Relaxed surfaces of Mg2PdGeO6 (R3)

Miller indices refer to the conventional cell with roughly a = 5.0 Å, c = 13.7 Å. A slab's termination, or an adsorbate's site, needn't be the most stable one. Unless it was free, the lattice is the bulk crystal's, which may come from another functional.

A (0001) slab (3 Ge, 6 Mg, 18 O and 3 Pd atoms), relaxed in r2SCAN+rVV10 with the first 10 atoms held:
30
Lattice="5.0357 0 0 -2.5179 4.3611 0 0 0 27.3174" pbc="T T F"
Mg 0 2.907 11.731
O 1.486 0.03 12.582
O 4.267 1.272 12.582
O 1.801 3.059 12.582
Pd 2.518 1.454 13.533
Ge 0 0 13.803
O 3.416 0.148 14.751
O 0.938 1.329 14.751
O 3.2 2.884 14.751
Mg 0 2.907 15.587
Mg 0 0 7.683
O 1.866 0.087 7.977
O 4.027 1.573 7.977
O 1.66 2.701 7.977
Pd 0 2.907 9.002
Ge 2.518 1.454 9.105
O 3.234 0.008 10.153
O 0.908 1.556 10.153
O 3.412 2.796 10.153
Mg 0 0 11.023
Mg 2.518 1.454 16.248
O -0.756 1.59 17.187
O 1.519 2.911 17.187
O -0.763 4.221 17.187
Pd 0 0 18.191
Ge 0 2.907 18.359
O 0.629 1.476 19.35
O -1.554 3.079 19.35
O 0.926 4.168 19.35
Mg 2.518 1.454 19.528
